Relaxed structures from a DFT study of Pt on Mo's site in free-standing monolayer 2H-MoSe2

They can include metastable forms and reference structures, such as a clean host or a free molecule. Learned potentials proposed many of the starting structures, and made any amorphous part.

A slab (Mo35PtSe72, charge +1, net moment 3 μB), relaxed in r2SCAN+rVV10:
108
Lattice="19.822 0 0 -9.911 17.1663 0 0 0 19" pbc="T T F"
Se 9.911 1.914 7.848
Se 6.608 7.628 7.848
Se 9.911 7.629 7.846
Se 13.215 7.628 7.848
Se -4.945 10.475 7.844
Se -1.647 10.477 7.85
Se 1.647 10.477 7.85
Se 4.946 10.475 7.844
Se 8.256 10.482 7.836
Se 11.566 10.482 7.836
Se -6.564 13.316 7.813
Se -3.283 13.337 7.842
Se 0 13.341 7.845
Se 3.284 13.337 7.841
Se 6.565 13.316 7.813
Se 9.911 13.343 7.824
Se -8.113 16.173 7.782
Se -4.889 16.197 7.815
Se -1.635 16.211 7.844
Se 1.636 16.211 7.844
Se 4.89 16.197 7.815
Se 8.115 16.173 7.782
Se 3.315 1.936 7.863
Se 6.621 1.917 7.85
Se 13.202 1.917 7.85
Se 16.508 1.936 7.863
Se -1.644 4.769 7.861
Se 1.645 4.769 7.861
Se 4.961 4.779 7.859
Se 8.261 4.774 7.852
Se 11.561 4.774 7.852
Se 14.862 4.779 7.859
Se -3.301 7.622 7.857
Se 0 7.618 7.869
Se 3.302 7.622 7.858
Se 0 1.808 8.032
Pt 9.912 16.685 9.376
Mo 3.423 0.012 9.486
Mo 9.911 0.004 9.506
Mo 16.399 0.012 9.486
Mo 4.976 2.873 9.516
Mo 8.267 2.866 9.509
Mo 11.556 2.866 9.509
Mo 14.846 2.873 9.516
Mo -3.303 5.725 9.524
Mo 0 5.712 9.536
Mo 3.304 5.725 9.524
Mo 6.613 5.73 9.513
Mo 9.911 5.727 9.509
Mo 13.209 5.73 9.513
Mo -1.654 8.58 9.517
Mo 1.655 8.58 9.517
Mo 4.958 8.579 9.51
Mo 8.259 8.586 9.503
Mo 11.563 8.586 9.503
Mo 14.864 8.579 9.51
Mo -6.601 11.437 9.495
Mo -3.298 11.435 9.504
Mo 0 11.437 9.508
Mo 3.298 11.435 9.504
Mo 6.602 11.437 9.495
Mo 9.911 11.441 9.485
Mo -8.195 14.281 9.462
Mo -4.939 14.295 9.491
Mo -1.643 14.302 9.503
Mo 1.644 14.302 9.503
Mo 4.939 14.295 9.491
Mo 8.196 14.282 9.462
Mo -3.282 17.164 9.503
Mo 3.282 17.164 9.503
Mo 1.701 2.921 9.559
Mo 18.122 2.921 9.559
Se 9.911 13.368 11.114
Se -8.192 16.222 11.096
Se 8.193 16.223 11.096
Se 3.34 1.903 11.177
Se 6.627 1.908 11.168
Se 9.911 1.91 11.169
Se 13.196 1.908 11.168
Se 16.483 1.903 11.177
Se 0 1.978 11.207
Se -1.661 4.802 11.218
Se 1.661 4.802 11.218
Se 4.97 4.778 11.176
Se 8.265 4.774 11.169
Se 11.558 4.774 11.169
Se 14.853 4.778 11.176
Se -3.31 7.635 11.176
Se 0 7.636 11.178
Se 3.31 7.635 11.176
Se 6.614 7.636 11.169
Se 9.911 7.636 11.163
Se 13.208 7.636 11.169
Se -4.955 10.488 11.162
Se -1.651 10.489 11.17
Se 1.652 10.489 11.17
Se 4.956 10.488 11.162
Se 8.264 10.497 11.153
Se 11.559 10.497 11.153
Se -6.591 13.34 11.153
Se -3.295 13.343 11.157
Se 0 13.346 11.165
Se 3.295 13.343 11.157
Se 6.591 13.341 11.153
Se -4.908 16.19 11.171
Se -1.64 16.209 11.165
Se 1.64 16.209 11.165
Se 4.908 16.19 11.171

A slab (Mo35PtSe72, charge +1, net moment 1 μB), relaxed in r2SCAN+rVV10:
108
Lattice="19.822 0 0 -9.911 17.1663 0 0 0 19" pbc="T T F"
Se 3.343 1.9 7.816
Se 6.626 1.908 7.829
Se 9.911 1.91 7.828
Se 13.197 1.908 7.83
Se 16.481 1.899 7.819
Se 0.004 1.989 7.775
Se -1.662 4.805 7.773
Se 1.663 4.805 7.774
Se 4.971 4.779 7.818
Se 8.265 4.773 7.827
Se 11.557 4.772 7.827
Se 14.851 4.778 7.817
Se -3.31 7.637 7.818
Se 0.001 7.639 7.815
Se 3.311 7.636 7.819
Se 6.615 7.635 7.828
Se 9.911 7.635 7.834
Se 13.208 7.636 7.827
Se -4.954 10.488 7.834
Se -1.65 10.491 7.825
Se 1.652 10.491 7.826
Se 4.956 10.488 7.835
Se 8.264 10.496 7.845
Se 11.559 10.496 7.845
Se -6.59 13.337 7.845
Se -3.294 13.344 7.84
Se 0.001 13.348 7.832
Se 3.296 13.344 7.841
Se 6.592 13.339 7.847
Se -4.911 16.19 7.828
Se -1.64 16.21 7.833
Se 1.642 16.21 7.833
Se 4.911 16.189 7.829
Se 9.911 13.365 7.887
Se -8.196 16.216 7.906
Se 8.195 16.22 7.908
Mo 1.699 2.918 9.429
Mo 18.122 2.923 9.434
Mo 3.42 0.015 9.511
Mo 9.912 0.005 9.491
Mo 13.196 -0.002 9.496
Mo 16.401 0.014 9.513
Mo 4.974 2.874 9.479
Mo 8.267 2.865 9.488
Mo 11.556 2.865 9.488
Mo 14.848 2.875 9.48
Mo -3.305 5.726 9.469
Mo 0 5.715 9.456
Mo 3.305 5.725 9.47
Mo 6.613 5.728 9.483
Mo 9.911 5.726 9.488
Mo 13.21 5.729 9.483
Mo -1.654 8.581 9.477
Mo 1.655 8.581 9.478
Mo 4.958 8.578 9.487
Mo 8.259 8.584 9.495
Mo 11.563 8.584 9.494
Mo 14.865 8.578 9.486
Mo -6.599 11.434 9.503
Mo -3.297 11.435 9.492
Mo 0.001 11.438 9.488
Mo 3.299 11.435 9.493
Mo 6.601 11.434 9.504
Mo 9.912 11.437 9.514
Mo -8.191 14.275 9.539
Mo -4.939 14.293 9.507
Mo -1.643 14.303 9.494
Mo 1.645 14.303 9.495
Mo 4.94 14.294 9.509
Mo 8.194 14.276 9.54
Mo -3.284 17.164 9.494
Pt 9.911 16.663 9.635
Se -0.004 1.788 10.931
Se 3.312 1.935 11.132
Se 6.618 1.918 11.146
Se 13.204 1.919 11.147
Se 16.508 1.935 11.135
Se -1.645 4.773 11.131
Se 1.644 4.767 11.128
Se 4.959 4.78 11.137
Se 8.261 4.774 11.145
Se 11.562 4.774 11.145
Se 14.863 4.781 11.137
Se -3.3 7.622 11.137
Se 0.001 7.618 11.125
Se 3.301 7.621 11.138
Se 6.607 7.627 11.149
Se 13.216 7.627 11.148
Se -1.646 10.477 11.146
Se 1.647 10.477 11.147
Se 9.911 1.914 11.15
Se 9.911 7.627 11.151
Se -4.943 10.473 11.153
Se 4.945 10.473 11.154
Se 8.256 10.479 11.163
Se 11.568 10.478 11.162
Se -6.56 13.31 11.187
Se -3.282 13.336 11.156
Se 0.001 13.342 11.152
Se 3.283 13.336 11.157
Se 6.563 13.311 11.188
Se 9.912 13.337 11.177
Se -8.108 16.163 11.223
Se -4.893 16.198 11.182
Se -1.636 16.212 11.153
Se 1.637 16.212 11.154
Se 4.894 16.197 11.184
Se 8.108 16.163 11.227

A slab (Mo35PtSe72, charge +1, net moment 1 μB), relaxed in r2SCAN+rVV10:
108
Lattice="19.822 0 0 -9.911 17.1663 0 0 0 19" pbc="T T F"
Se 3.313 1.93 7.845
Se 6.614 1.908 7.842
Se 9.918 1.906 7.839
Se 13.225 1.905 7.843
Se 16.536 1.901 7.849
Se 0.031 2.067 7.821
Se -1.654 4.822 7.832
Se 1.664 4.846 7.819
Se 4.966 4.779 7.84
Se 8.265 4.762 7.841
Se 11.569 4.76 7.841
Se 14.871 4.766 7.839
Se -3.308 7.645 7.84
Se 6.609 7.621 7.838
Se 9.915 7.613 7.84
Se 13.22 7.618 7.839
Se -0.002 7.663 7.839
Se 3.31 7.65 7.839
Se -4.96 10.493 7.839
Se -1.658 10.506 7.84
Se 1.649 10.504 7.84
Se 4.95 10.484 7.837
Se 8.247 10.455 7.844
Se 11.576 10.458 7.843
Se 6.589 13.32 7.813
Se 9.906 13.259 7.822
Se -6.621 13.353 7.822
Se -3.319 13.36 7.849
Se -0.006 13.361 7.84
Se 3.303 13.352 7.847
Se -4.968 16.206 7.818
Se -1.659 16.218 7.844
Se 1.655 16.215 7.843
Se 4.955 16.197 7.828
Se 8.286 16.152 7.905
Se -8.38 16.247 7.961
Mo 3.357 0.014 9.5
Mo 6.59 -0.001 9.5
Mo 9.912 0.005 9.499
Pt 19.665 0.254 9.5
Mo -1.644 2.933 9.499
Mo 4.969 2.874 9.5
Mo 8.267 2.856 9.499
Mo 11.57 2.855 9.499
Mo 14.879 2.861 9.499
Mo 1.71 2.98 9.499
Mo -3.308 5.736 9.499
Mo 3.314 5.747 9.499
Mo 6.613 5.72 9.499
Mo 9.917 5.711 9.499
Mo 13.223 5.713 9.499
Mo 0.005 5.76 9.499
Mo -1.657 8.601 9.499
Mo 1.654 8.601 9.499
Mo 4.96 8.584 9.499
Mo 8.258 8.557 9.5
Mo 11.57 8.558 9.5
Mo 14.863 8.586 9.499
Mo -6.603 11.446 9.5
Mo -3.313 11.447 9.499
Mo 3.304 11.441 9.5
Mo 6.591 11.431 9.5
Mo 9.912 11.389 9.5
Mo -0.004 11.456 9.499
Mo 8.263 14.141 9.501
Mo 11.521 14.185 9.499
Mo -4.985 14.319 9.5
Mo -1.658 14.312 9.499
Mo 1.648 14.309 9.499
Mo 4.967 14.301 9.5
Mo 6.582 17.135 9.5
Mo 3.319 17.163 9.499
Se -8.379 16.248 11.039
Se 16.536 1.901 11.149
Se -3.319 13.36 11.15
Se 8.287 16.152 11.095
Se 3.314 1.931 11.155
Se 6.614 1.908 11.157
Se 9.918 1.906 11.16
Se 13.225 1.906 11.156
Se 0.03 2.067 11.177
Se -1.654 4.822 11.166
Se 1.664 4.846 11.18
Se 4.966 4.779 11.159
Se 8.265 4.762 11.158
Se 11.569 4.76 11.158
Se 14.871 4.766 11.159
Se -3.308 7.645 11.158
Se 6.608 7.621 11.161
Se 9.915 7.613 11.159
Se 13.22 7.617 11.16
Se -0.002 7.663 11.16
Se 3.31 7.65 11.16
Se -4.96 10.493 11.159
Se -1.658 10.506 11.159
Se 1.648 10.504 11.159
Se 4.95 10.483 11.162
Se 8.247 10.455 11.156
Se 11.576 10.458 11.156
Se 6.589 13.319 11.187
Se 9.906 13.259 11.178
Se -6.621 13.353 11.178
Se -0.006 13.361 11.159
Se 3.302 13.352 11.153
Se -4.967 16.206 11.182
Se -1.659 16.218 11.155
Se 1.655 16.216 11.155
Se 4.955 16.197 11.171

A slab (Mo35PtSe72, charge +2, net moment 2 μB), relaxed in HSE06:
108
Lattice="19.6876 0 0 -9.8438 17.05 0 0 0 19" pbc="T T F"
Se 6.558 1.893 7.847
Se 9.834 1.896 7.844
Se 13.104 1.899 7.847
Se 16.371 1.927 7.846
Se 4.919 4.732 7.847
Se 8.196 4.732 7.847
Se 11.472 4.736 7.847
Se -1.654 4.796 7.82
Se 1.638 4.768 7.836
Se 14.747 4.753 7.847
Se -3.288 7.591 7.846
Se 0.002 7.595 7.849
Se 3.285 7.583 7.848
Se 6.559 7.569 7.844
Se 9.838 7.567 7.847
Se 13.119 7.574 7.844
Se -4.914 10.407 7.846
Se -1.633 10.423 7.846
Se 1.648 10.426 7.846
Se 4.928 10.419 7.849
Se 8.197 10.399 7.847
Se 11.49 10.394 7.847
Se -6.517 13.219 7.82
Se 9.854 13.214 7.846
Se -3.265 13.254 7.849
Se 0.01 13.264 7.846
Se 6.559 13.26 7.822
Se -4.895 16.084 7.836
Se -1.634 16.103 7.848
Se 1.643 16.108 7.849
Se 4.919 16.1 7.822
Se 3.271 1.888 7.855
Se -0.04 1.981 7.868
Se 3.292 13.267 7.855
Se -8.149 16.024 7.869
Se 8.279 16.146 7.949
Mo 9.845 0.006 9.5
Mo 13.133 0.001 9.5
Mo 16.331 0.031 9.5
Pt 0.194 0.112 9.5
Mo 4.915 2.838 9.5
Mo 8.195 2.838 9.5
Mo 11.469 2.842 9.5
Mo 1.631 2.896 9.5
Mo 14.736 2.86 9.5
Mo 17.968 2.947 9.5
Mo -3.291 5.701 9.5
Mo -0.006 5.697 9.5
Mo 3.279 5.685 9.5
Mo 6.556 5.678 9.5
Mo 9.834 5.678 9.5
Mo 13.112 5.688 9.5
Mo -1.643 8.533 9.5
Mo 1.647 8.533 9.5
Mo 4.928 8.522 9.5
Mo 8.196 8.511 9.5
Mo 11.482 8.511 9.5
Mo 14.76 8.521 9.5
Mo -6.552 11.35 9.5
Mo 9.845 11.331 9.5
Mo -3.276 11.36 9.5
Mo 0.008 11.371 9.5
Mo 3.291 11.367 9.5
Mo 6.568 11.372 9.5
Mo 8.192 14.127 9.5
Mo 11.536 14.087 9.5
Mo -4.913 14.196 9.5
Mo -1.63 14.209 9.5
Mo 1.646 14.216 9.5
Mo 4.947 14.223 9.5
Mo -6.521 17.015 9.5
Mo -3.281 17.047 9.5
Se 3.271 1.889 11.146
Se -0.041 1.981 11.132
Se 3.292 13.267 11.145
Se -8.149 16.024 11.132
Se 8.278 16.146 11.051
Se 6.558 1.894 11.153
Se 9.834 1.896 11.156
Se 13.104 1.899 11.153
Se 16.371 1.927 11.154
Se 4.919 4.732 11.153
Se 8.196 4.732 11.153
Se 11.472 4.736 11.153
Se -1.654 4.796 11.18
Se 1.638 4.768 11.164
Se 14.747 4.753 11.153
Se -3.288 7.591 11.154
Se 0.002 7.596 11.151
Se 3.285 7.583 11.152
Se 6.559 7.569 11.156
Se 9.838 7.567 11.153
Se 13.119 7.574 11.156
Se -4.914 10.407 11.154
Se -1.633 10.423 11.154
Se 1.648 10.426 11.153
Se 4.928 10.419 11.151
Se 8.197 10.399 11.153
Se 11.49 10.394 11.153
Se -6.517 13.219 11.18
Se 9.854 13.214 11.154
Se -3.265 13.254 11.151
Se 0.01 13.264 11.153
Se 6.559 13.26 11.178
Se -4.895 16.084 11.164
Se -1.634 16.103 11.152
Se 1.643 16.108 11.151
Se 4.919 16.1 11.178

A slab (Mo35PtSe72, charge +2), relaxed in HSE06:
108
Lattice="19.6876 0 0 -9.8438 17.05 0 0 0 19" pbc="T T F"
Se -8.047 16.014 7.649
Se 8.037 16.002 7.632
Se -6.511 13.2 7.728
Se 6.504 13.195 7.722
Se 9.844 13.199 7.709
Se 6.546 1.912 7.813
Se 9.844 1.902 7.804
Se 13.14 1.911 7.808
Se 16.463 1.932 7.847
Se 4.915 4.729 7.821
Se 8.201 4.727 7.806
Se 11.49 4.727 7.806
Se 14.776 4.728 7.822
Se 9.845 7.549 7.785
Se -3.276 7.572 7.809
Se -0.001 7.582 7.822
Se 3.276 7.575 7.805
Se 6.558 7.554 7.791
Se 13.132 7.553 7.793
Se -4.908 10.393 7.778
Se -1.637 10.414 7.793
Se 1.632 10.415 7.791
Se 4.906 10.393 7.773
Se 8.194 10.376 7.755
Se 11.495 10.377 7.757
Se -3.262 13.252 7.776
Se -0.003 13.264 7.786
Se 3.256 13.251 7.771
Se -4.875 16.098 7.763
Se -1.635 16.114 7.795
Se 1.632 16.114 7.793
Se 4.874 16.097 7.761
Se 3.221 1.932 7.863
Se 1.629 4.747 7.87
Se -1.627 4.753 7.865
Se 0.005 1.878 8.017
Pt 9.829 16.617 9.157
Mo -8.162 14.161 9.345
Mo 8.155 14.158 9.34
Mo 6.558 0.004 9.447
Mo 13.127 0.004 9.443
Mo 4.927 8.521 9.444
Mo 8.204 8.508 9.431
Mo 11.486 8.507 9.433
Mo 14.761 8.519 9.448
Mo 6.56 11.345 9.408
Mo 9.843 11.336 9.388
Mo 13.126 11.347 9.412
Mo -3.283 11.364 9.435
Mo -0.002 11.374 9.444
Mo 3.28 11.365 9.432
Mo -4.919 14.195 9.413
Mo -1.64 14.212 9.439
Mo 1.638 14.211 9.437
Mo 4.914 14.191 9.408
Mo -6.52 17.022 9.415
Mo 6.53 17.019 9.408
Mo 9.843 0.008 9.452
Mo 4.912 2.844 9.486
Mo 8.202 2.837 9.462
Mo 11.488 2.836 9.461
Mo 14.777 2.837 9.48
Mo -3.289 5.699 9.482
Mo 0.002 5.724 9.515
Mo 3.295 5.705 9.479
Mo 6.562 5.677 9.461
Mo 9.845 5.672 9.454
Mo 13.127 5.675 9.463
Mo -1.644 8.538 9.463
Mo 1.643 8.539 9.461
Mo -1.631 2.923 9.585
Mo 1.63 2.935 9.614
Se 6.565 13.241 11.049
Se 9.84 13.252 10.999
Se -8.217 16.1 10.964
Se 8.207 16.085 10.966
Se 6.565 1.888 11.119
Se 9.845 1.892 11.114
Se 13.125 1.885 11.116
Se 16.415 1.858 11.141
Se 4.934 4.742 11.131
Se 8.208 4.733 11.113
Se 11.482 4.732 11.113
Se 14.757 4.734 11.13
Se -3.294 7.606 11.119
Se 0 7.636 11.136
Se 3.297 7.611 11.116
Se 6.571 7.581 11.1
Se 9.844 7.574 11.093
Se 13.117 7.578 11.103
Se -4.931 10.422 11.085
Se -1.646 10.44 11.102
Se 1.645 10.441 11.1
Se 4.93 10.423 11.081
Se 8.211 10.414 11.063
Se 11.475 10.414 11.065
Se -6.572 13.245 11.054
Se -3.287 13.259 11.081
Se -0.001 13.269 11.094
Se 3.284 13.259 11.079
Se -4.912 16.071 11.085
Se -1.642 16.102 11.098
Se 1.642 16.101 11.096
Se 4.913 16.071 11.075
Se 3.282 1.86 11.152
Se -1.665 4.836 11.183
Se 1.675 4.86 11.188
Se 0.012 2.218 11.368

A slab (Mo35PtSe72, charge +2), relaxed in HSE06:
108
Lattice="19.6876 0 0 -9.8438 17.05 0 0 0 19" pbc="T T F"
Se 6.558 1.894 7.847
Se 9.835 1.896 7.844
Se 13.104 1.899 7.847
Se 16.371 1.928 7.847
Se 4.919 4.732 7.847
Se 8.196 4.732 7.847
Se 11.473 4.736 7.847
Se -1.654 4.796 7.821
Se 1.638 4.769 7.836
Se 14.747 4.753 7.847
Se -3.288 7.591 7.846
Se 0.002 7.596 7.849
Se 3.286 7.583 7.848
Se 6.559 7.569 7.844
Se 9.838 7.567 7.847
Se 13.119 7.574 7.843
Se -4.914 10.407 7.846
Se -1.633 10.423 7.846
Se 1.649 10.427 7.846
Se 4.928 10.419 7.849
Se 8.197 10.399 7.847
Se 11.489 10.394 7.847
Se -6.517 13.219 7.821
Se 9.856 13.213 7.846
Se -3.265 13.254 7.849
Se 0.01 13.264 7.846
Se 6.558 13.26 7.822
Se -4.895 16.084 7.836
Se -1.634 16.103 7.848
Se 1.643 16.108 7.849
Se 4.919 16.099 7.823
Se 3.271 1.889 7.854
Se -0.04 1.983 7.867
Se 3.292 13.267 7.855
Se -8.148 16.024 7.868
Se 8.282 16.149 7.952
Mo 9.845 0.006 9.5
Mo 13.133 0.001 9.5
Mo 16.331 0.031 9.501
Pt 0.201 0.117 9.501
Mo 4.916 2.838 9.499
Mo 8.195 2.838 9.5
Mo 11.469 2.842 9.5
Mo 1.631 2.896 9.5
Mo 14.735 2.86 9.5
Mo 17.967 2.947 9.5
Mo -3.291 5.701 9.5
Mo -0.006 5.698 9.5
Mo 3.279 5.685 9.5
Mo 6.556 5.678 9.5
Mo 9.834 5.678 9.5
Mo 13.112 5.688 9.5
Mo -1.643 8.533 9.5
Mo 1.647 8.533 9.5
Mo 4.928 8.523 9.5
Mo 8.196 8.512 9.5
Mo 11.483 8.511 9.5
Mo 14.759 8.521 9.5
Mo -6.552 11.35 9.5
Mo 9.844 11.331 9.5
Mo -3.276 11.36 9.5
Mo 0.008 11.371 9.5
Mo 3.291 11.368 9.5
Mo 6.568 11.372 9.5
Mo 8.192 14.127 9.5
Mo 11.536 14.086 9.501
Mo -4.912 14.196 9.5
Mo -1.63 14.209 9.5
Mo 1.646 14.216 9.5
Mo 4.947 14.223 9.5
Mo -6.52 17.014 9.5
Mo -3.281 17.047 9.5
Se 8.283 16.148 11.048
Se 3.272 1.889 11.145
Se -0.04 1.983 11.133
Se 3.292 13.267 11.145
Se -8.147 16.024 11.132
Se 6.558 1.894 11.153
Se 9.834 1.896 11.155
Se 13.104 1.899 11.153
Se 16.372 1.928 11.154
Se 4.919 4.732 11.152
Se 8.196 4.732 11.153
Se 11.473 4.736 11.153
Se -1.654 4.796 11.179
Se 1.638 4.769 11.163
Se 14.747 4.753 11.153
Se -3.288 7.591 11.154
Se 0.002 7.596 11.151
Se 3.286 7.583 11.152
Se 6.559 7.569 11.155
Se 9.838 7.567 11.153
Se 13.119 7.574 11.156
Se -4.914 10.407 11.154
Se -1.633 10.423 11.154
Se 1.648 10.426 11.153
Se 4.928 10.419 11.151
Se 8.197 10.399 11.153
Se 11.489 10.394 11.153
Se -6.517 13.219 11.179
Se 9.856 13.213 11.155
Se -3.264 13.253 11.151
Se 0.01 13.264 11.153
Se 6.559 13.26 11.178
Se -4.895 16.084 11.164
Se -1.634 16.103 11.152
Se 1.643 16.108 11.151
Se 4.919 16.1 11.178

A slab (Mo35PtSe72, charge +1, net moment 1 μB), relaxed in HSE06:
108
Lattice="19.6876 0 0 -9.8438 17.05 0 0 0 19" pbc="T T F"
Se 7.959 15.951 7.617
Se 6.47 13.165 7.743
Se 9.838 13.214 7.742
Se -8.091 16.084 7.715
Se 6.573 1.913 7.844
Se 9.858 1.901 7.835
Se 13.152 1.904 7.837
Se 8.215 4.732 7.836
Se 11.502 4.727 7.836
Se -3.273 7.57 7.84
Se 3.273 7.573 7.836
Se 6.562 7.559 7.823
Se 9.853 7.555 7.816
Se 13.139 7.556 7.823
Se -4.915 10.405 7.81
Se -1.644 10.413 7.824
Se 1.62 10.406 7.822
Se 4.891 10.38 7.802
Se 8.192 10.378 7.783
Se 11.496 10.389 7.789
Se -6.53 13.232 7.76
Se 3.234 13.237 7.797
Se -3.276 13.26 7.811
Se -0.015 13.258 7.817
Se -4.877 16.111 7.783
Se -1.633 16.113 7.824
Se 1.623 16.106 7.821
Se 4.848 16.082 7.791
Se 16.49 1.916 7.885
Se 3.274 1.965 7.879
Se -1.611 4.726 7.903
Se 1.64 4.746 7.893
Se 4.93 4.748 7.852
Se 14.79 4.721 7.851
Se -0.002 7.572 7.856
Se 0.043 1.816 8.077
Pt 9.699 16.542 9.189
Mo 3.372 0.032 9.445
Mo 6.544 11.328 9.435
Mo 9.837 11.344 9.414
Mo 13.121 11.368 9.441
Mo 8.108 14.136 9.359
Mo -8.173 14.194 9.378
Mo -4.933 14.213 9.444
Mo 4.888 14.169 9.432
Mo 6.524 16.987 9.426
Mo 6.571 0.002 9.477
Mo 9.845 0.003 9.481
Mo 8.222 2.843 9.491
Mo 11.503 2.836 9.488
Mo 14.793 2.827 9.506
Mo 4.947 2.862 9.513
Mo -3.28 5.694 9.51
Mo 0.009 5.713 9.546
Mo 3.3 5.713 9.512
Mo 6.579 5.686 9.491
Mo 9.858 5.677 9.482
Mo 13.139 5.674 9.489
Mo -1.644 8.535 9.493
Mo 1.64 8.533 9.493
Mo 4.922 8.518 9.474
Mo 8.209 8.513 9.459
Mo 11.492 8.515 9.46
Mo 14.763 8.524 9.476
Mo -3.289 11.368 9.465
Mo -0.011 11.37 9.475
Mo 3.267 11.356 9.461
Mo -1.645 14.214 9.47
Mo 1.626 14.203 9.466
Mo 3.271 17.046 9.471
Mo -1.591 2.897 9.627
Mo 1.694 2.93 9.623
Se -8.272 16.189 10.948
Se 9.827 13.267 11.017
Se 8.142 16.026 11.012
Se 6.591 1.89 11.145
Se 9.86 1.892 11.14
Se 13.138 1.88 11.141
Se 8.223 4.739 11.141
Se 11.495 4.732 11.139
Se -3.293 7.602 11.145
Se 3.294 7.609 11.149
Se 6.577 7.587 11.128
Se 9.852 7.581 11.119
Se 13.123 7.58 11.128
Se -4.939 10.432 11.112
Se -1.654 10.438 11.131
Se 1.634 10.434 11.13
Se 4.917 10.413 11.111
Se 8.209 10.418 11.089
Se 11.473 10.426 11.089
Se 3.266 13.247 11.109
Se 6.535 13.217 11.076
Se -6.591 13.276 11.082
Se -3.3 13.267 11.107
Se -0.012 13.264 11.124
Se -4.914 16.086 11.126
Se -1.639 16.101 11.129
Se 1.636 16.094 11.126
Se 4.897 16.057 11.095
Se 16.43 1.834 11.157
Se 3.331 1.889 11.18
Se 14.771 4.726 11.153
Se -1.654 4.82 11.209
Se 1.682 4.838 11.22
Se 4.949 4.758 11.16
Se -0.001 7.625 11.165
Se 0.037 2.173 11.383

A slab (Mo35PtSe72, charge +1, net moment 3 μB), relaxed in HSE06:
108
Lattice="19.6876 0 0 -9.8438 17.05 0 0 0 19" pbc="T T F"
Se 4.909 10.404 7.85
Se 8.199 10.413 7.841
Se 11.489 10.413 7.841
Se -6.515 13.223 7.817
Se -3.259 13.246 7.847
Se 3.259 13.246 7.847
Se 6.514 13.223 7.816
Se 9.844 13.254 7.828
Se -8.05 16.061 7.786
Se -4.852 16.088 7.819
Se -1.622 16.101 7.849
Se 1.623 16.102 7.85
Se 4.852 16.088 7.82
Se 8.051 16.061 7.785
Se 3.296 1.927 7.87
Se 6.578 1.906 7.857
Se 9.844 1.903 7.854
Se 13.11 1.906 7.857
Se 16.392 1.927 7.871
Se -1.634 4.741 7.868
Se 1.634 4.741 7.867
Se 8.205 4.745 7.858
Se 11.483 4.745 7.859
Se 4.927 4.751 7.867
Se 14.761 4.751 7.867
Se -3.278 7.572 7.865
Se 0 7.567 7.877
Se 3.278 7.572 7.865
Se 6.562 7.579 7.855
Se 9.844 7.58 7.853
Se 13.125 7.579 7.855
Se -4.909 10.404 7.85
Se -1.635 10.407 7.856
Se 1.635 10.407 7.856
Se 0 13.251 7.851
Se 0 1.799 8.043
Pt 9.844 16.564 9.368
Mo 3.404 0.012 9.483
Mo 9.844 0.004 9.506
Mo 13.101 -0.002 9.502
Mo 16.285 0.012 9.483
Mo 8.211 2.849 9.509
Mo 11.477 2.849 9.509
Mo 4.945 2.857 9.516
Mo 14.742 2.856 9.516
Mo -3.28 5.689 9.525
Mo 0 5.674 9.536
Mo 3.28 5.689 9.525
Mo 6.569 5.694 9.513
Mo 9.844 5.691 9.508
Mo 13.119 5.694 9.513
Mo -1.643 8.523 9.518
Mo 1.643 8.523 9.518
Mo 4.923 8.522 9.51
Mo 8.203 8.53 9.502
Mo 11.485 8.53 9.502
Mo 14.764 8.522 9.51
Mo -6.553 11.36 9.493
Mo -3.274 11.358 9.504
Mo 0 11.36 9.508
Mo 3.274 11.358 9.503
Mo 6.553 11.36 9.492
Mo 9.844 11.366 9.482
Mo -8.133 14.184 9.458
Mo -4.903 14.198 9.489
Mo -1.632 14.206 9.502
Mo 1.631 14.206 9.502
Mo 4.903 14.198 9.489
Mo 8.132 14.184 9.458
Mo -3.256 17.048 9.501
Mo 1.692 2.908 9.559
Mo 17.996 2.907 9.56
Se 8.208 10.43 11.143
Se 11.48 10.43 11.144
Se -6.543 13.249 11.145
Se 6.543 13.249 11.144
Se -3.272 13.254 11.149
Se 3.271 13.253 11.149
Se 9.843 13.281 11.102
Se -8.133 16.111 11.084
Se 8.134 16.11 11.084
Se 3.322 1.891 11.167
Se 6.584 1.896 11.16
Se 9.844 1.899 11.162
Se 13.104 1.896 11.161
Se 16.366 1.891 11.167
Se 0 1.968 11.201
Se 4.937 4.749 11.17
Se 8.209 4.744 11.162
Se 11.478 4.744 11.162
Se 14.75 4.749 11.17
Se -1.65 4.773 11.215
Se 1.65 4.772 11.214
Se -3.288 7.586 11.17
Se 0 7.586 11.171
Se 3.288 7.586 11.17
Se 6.57 7.588 11.162
Se 9.844 7.588 11.155
Se 13.118 7.588 11.162
Se -4.92 10.418 11.154
Se -1.64 10.419 11.164
Se 1.64 10.419 11.164
Se 4.921 10.418 11.154
Se 0 13.256 11.158
Se -4.871 16.081 11.162
Se -1.627 16.099 11.158
Se 1.628 16.099 11.158
Se 4.872 16.081 11.162
